Relaxed structures: monolayer WSi2N4 on Ru(0001)

The learned potential PET-MAD placed the sheet on the contact. DFT then relaxed the sheet and the contact's outer planes.

The sheet on a slab of the contact (N48Ru65Si24W12), relaxed in r2SCAN+rVV10:
149
Lattice="0 10.0177 0 -8.6756 -5.0088 0 0 0 31.809" pbc="T T F"
Ru -6.673 -3.082 6.713
Ru -4.671 -1.156 6.713
Ru -7.341 -0.385 6.713
Ru 0 0 6.713
Ru -2.669 0.771 6.713
Ru -5.339 1.541 6.713
Ru -8.008 2.312 6.713
Ru -0.667 2.697 6.713
Ru -3.337 3.468 6.713
Ru -6.006 4.238 6.713
Ru -1.335 5.394 6.713
Ru -4.004 6.165 6.713
Ru -2.002 8.091 6.713
Ru -8.231 -3.468 8.718
Ru -6.229 -1.541 8.718
Ru -1.557 -0.385 8.718
Ru -4.227 0.385 8.718
Ru -6.896 1.156 8.718
Ru -2.224 2.312 8.718
Ru -4.894 3.082 8.718
Ru -7.563 3.853 8.718
Ru -0.223 4.238 8.718
Ru -2.892 5.009 8.718
Ru -5.561 5.779 8.718
Ru -0.89 6.935 8.718
Ru -3.559 7.706 8.718
Ru -6.673 -3.082 10.827
Ru -4.671 -1.156 10.827
Ru -7.341 -0.385 10.827
Ru 0 0 10.827
Ru -2.669 0.771 10.827
Ru -5.339 1.541 10.827
Ru -8.008 2.312 10.827
Ru -0.667 2.697 10.827
Ru -3.337 3.468 10.827
Ru -6.006 4.238 10.827
Ru -1.335 5.394 10.827
Ru -4.004 6.165 10.827
Ru -2.002 8.091 10.827
Ru -8.231 -3.468 12.94
Ru -6.229 -1.541 12.94
Ru -1.557 -0.385 12.94
Ru -4.227 0.385 12.94
Ru -6.896 1.156 12.94
Ru -2.224 2.312 12.94
Ru -4.894 3.082 12.94
Ru -7.563 3.853 12.94
Ru -0.223 4.238 12.94
Ru -2.892 5.009 12.94
Ru -5.561 5.779 12.94
Ru -0.89 6.935 12.94
Ru -3.559 7.706 12.94
Ru -6.691 -3.1 14.937
Ru -4.668 -1.147 14.939
Ru -7.332 -0.395 14.947
Ru -0.013 0 14.944
Ru -2.674 0.794 14.937
Ru -0.666 2.694 14.928
Ru -3.333 3.478 14.944
Ru -1.313 5.387 14.938
Ru -4.011 6.163 14.938
Ru -1.999 8.084 14.938
Ru -5.312 1.543 14.964
Ru -8.021 2.286 14.964
Ru -6.023 4.262 14.962
N -6.5 -0.628 18.04
N -3.602 -0.633 18.047
N -7.94 1.88 18.025
N -5.049 1.867 18.025
N -2.153 1.868 18.05
N -6.484 4.378 18.027
N -3.598 4.371 18.042
N -0.713 4.38 18.049
N -5.043 6.882 18.049
N -2.154 6.886 18.048
N -0.702 9.392 18.042
N -7.934 -3.131 18.05
Si -6.491 -2.297 18.53
Si -7.942 0.209 18.523
Si -5.049 0.202 18.524
Si -2.152 0.202 18.53
Si -6.491 2.709 18.516
Si -3.601 2.702 18.524
Si -0.708 2.709 18.531
Si -7.931 5.215 18.524
Si -5.042 5.211 18.525
Si -2.156 5.213 18.53
Si -3.6 7.718 18.533
Si -0.707 7.722 18.524
N -6.49 -2.298 20.263
N -7.939 0.208 20.258
N -5.047 0.204 20.259
N -2.153 0.201 20.263
N -6.491 2.708 20.252
N -3.603 2.705 20.259
N -0.708 2.709 20.263
N -7.933 5.212 20.259
N -5.045 5.212 20.26
N -2.156 5.214 20.263
N -3.6 7.717 20.266
N -0.707 7.718 20.259
W -7.938 -1.464 21.512
W -5.046 -1.465 21.514
W -6.492 1.04 21.51
W -3.6 1.038 21.512
W -0.707 1.038 21.512
W -7.936 3.543 21.51
W -5.046 3.542 21.51
W -2.155 3.542 21.512
W -6.491 6.048 21.512
W -3.601 6.047 21.514
W -0.709 6.048 21.512
W -2.153 8.551 21.514
N -6.492 -2.3 22.764
N -7.938 0.205 22.762
N -5.047 0.205 22.763
N -2.153 0.204 22.764
N -6.492 2.708 22.761
N -3.601 2.707 22.762
N -0.708 2.708 22.763
N -7.937 5.212 22.762
N -5.047 5.211 22.763
N -2.154 5.212 22.764
N -3.6 7.717 22.765
N -0.707 7.717 22.763
Si -6.492 -2.301 24.498
Si -7.938 0.204 24.497
Si -5.046 0.204 24.497
Si -2.154 0.204 24.498
Si -6.492 2.708 24.496
Si -3.6 2.708 24.497
Si -0.708 2.708 24.497
Si -7.938 5.212 24.497
Si -5.046 5.212 24.498
Si -2.154 5.212 24.498
Si -3.6 7.717 24.499
Si -0.708 7.717 24.497
N -7.938 -3.136 24.991
N -6.492 -0.631 24.991
N -3.6 -0.631 24.991
N -7.938 1.873 24.991
N -5.046 1.874 24.991
N -2.154 1.874 24.991
N -6.492 4.377 24.991
N -3.6 4.378 24.991
N -0.708 4.378 24.991
N -5.046 6.882 24.992
N -2.154 6.882 24.992
N -0.708 9.387 24.991

The sheet on a slab of the contact (N48Ru78Si24W12), relaxed in r2SCAN+rVV10:
162
Lattice="0 10.0177 0 -8.6756 -5.0088 0 0 0 33.9199" pbc="T T F"
Ru -8.231 -3.468 6.737
Ru -6.229 -1.541 6.737
Ru -1.557 -0.385 6.737
Ru -4.227 0.385 6.737
Ru -6.896 1.156 6.737
Ru -2.224 2.312 6.737
Ru -4.894 3.082 6.737
Ru -7.563 3.853 6.737
Ru -0.223 4.238 6.737
Ru -2.892 5.009 6.737
Ru -5.561 5.779 6.737
Ru -0.89 6.935 6.737
Ru -3.559 7.706 6.737
Ru -6.673 -3.082 8.735
Ru -4.671 -1.156 8.735
Ru -7.341 -0.385 8.735
Ru 0 0 8.735
Ru -2.669 0.771 8.735
Ru -5.339 1.541 8.735
Ru -8.008 2.312 8.735
Ru -0.667 2.697 8.735
Ru -3.337 3.468 8.735
Ru -6.006 4.238 8.735
Ru -1.335 5.394 8.735
Ru -4.004 6.165 8.735
Ru -2.002 8.091 8.735
Ru -8.231 -3.468 10.833
Ru -6.229 -1.541 10.833
Ru -1.557 -0.385 10.833
Ru -4.227 0.385 10.833
Ru -6.896 1.156 10.833
Ru -2.224 2.312 10.833
Ru -4.894 3.082 10.833
Ru -7.563 3.853 10.833
Ru -0.223 4.238 10.833
Ru -2.892 5.009 10.833
Ru -5.561 5.779 10.833
Ru -0.89 6.935 10.833
Ru -3.559 7.706 10.833
Ru -6.673 -3.082 12.941
Ru -4.671 -1.156 12.941
Ru -7.341 -0.385 12.941
Ru 0 0 12.941
Ru -2.669 0.771 12.941
Ru -5.339 1.541 12.941
Ru -8.008 2.312 12.941
Ru -0.667 2.697 12.941
Ru -3.337 3.468 12.941
Ru -6.006 4.238 12.941
Ru -1.335 5.394 12.941
Ru -4.004 6.165 12.941
Ru -2.002 8.091 12.941
Ru -8.231 -3.468 15.04
Ru -6.229 -1.541 15.04
Ru -1.557 -0.385 15.04
Ru -4.227 0.385 15.04
Ru -6.896 1.156 15.04
Ru -2.224 2.312 15.04
Ru -4.894 3.082 15.04
Ru -7.563 3.853 15.04
Ru -0.223 4.238 15.04
Ru -2.892 5.009 15.04
Ru -5.561 5.779 15.04
Ru -0.89 6.935 15.04
Ru -3.559 7.706 15.04
Ru -6.686 -3.089 17.031
Ru -4.668 -1.154 17.033
Ru -7.332 -0.398 17.038
Ru -0.015 -0.001 17.036
Ru -2.668 0.785 17.031
Ru -0.667 2.696 17.024
Ru -3.33 3.48 17.036
Ru -1.323 5.385 17.032
Ru -4.007 6.166 17.032
Ru -2.003 8.088 17.033
Ru -5.327 1.549 17.052
Ru -8.01 2.298 17.052
Ru -6.019 4.246 17.051
N -7.933 -3.133 20.199
N -6.496 -0.629 20.19
N -3.6 -0.633 20.196
N -7.938 1.878 20.177
N -5.047 1.868 20.177
N -2.152 1.869 20.198
N -6.484 4.378 20.179
N -3.597 4.372 20.192
N -0.71 4.379 20.198
N -5.042 6.882 20.197
N -2.153 6.884 20.197
N -0.701 9.39 20.192
Si -6.49 -2.299 20.68
Si -7.94 0.207 20.675
Si -5.047 0.202 20.675
Si -2.151 0.202 20.68
Si -6.49 2.708 20.668
Si -3.599 2.703 20.675
Si -0.707 2.708 20.681
Si -7.931 5.214 20.676
Si -5.041 5.211 20.676
Si -2.154 5.212 20.68
Si -3.598 7.717 20.681
Si -0.706 7.72 20.676
N -6.489 -2.299 22.413
N -7.937 0.207 22.409
N -5.045 0.204 22.41
N -2.152 0.201 22.413
N -6.49 2.708 22.404
N -3.601 2.705 22.409
N -0.707 2.708 22.413
N -7.933 5.212 22.41
N -5.044 5.211 22.41
N -2.155 5.213 22.413
N -3.598 7.717 22.415
N -0.705 7.717 22.41
W -7.936 -1.465 23.662
W -5.044 -1.465 23.663
W -6.491 1.039 23.66
W -3.599 1.037 23.662
W -0.705 1.038 23.662
W -7.935 3.543 23.66
W -5.045 3.542 23.66
W -2.154 3.542 23.662
W -6.489 6.048 23.662
W -3.599 6.047 23.664
W -0.707 6.048 23.662
W -2.152 8.551 23.663
N -6.491 -2.3 24.913
N -7.936 0.204 24.912
N -5.045 0.204 24.913
N -2.152 0.203 24.913
N -6.49 2.708 24.911
N -3.599 2.707 24.912
N -0.707 2.708 24.913
N -7.935 5.212 24.912
N -5.045 5.211 24.913
N -2.153 5.212 24.913
N -3.598 7.717 24.914
N -0.705 7.717 24.913
Si -6.49 -2.301 26.648
Si -7.936 0.204 26.647
Si -5.045 0.204 26.647
Si -2.153 0.203 26.647
Si -6.49 2.708 26.646
Si -3.599 2.708 26.647
Si -0.707 2.708 26.647
Si -7.936 5.212 26.647
Si -5.045 5.212 26.647
Si -2.153 5.212 26.648
Si -3.599 7.717 26.648
Si -0.706 7.717 26.647
N -7.936 -3.136 27.141
N -6.49 -0.631 27.141
N -3.599 -0.631 27.141
N -7.936 1.873 27.14
N -5.045 1.873 27.14
N -2.153 1.873 27.141
N -6.49 4.377 27.14
N -3.599 4.377 27.141
N -0.706 4.377 27.141
N -5.045 6.882 27.141
N -2.152 6.882 27.141
N -0.707 9.386 27.141
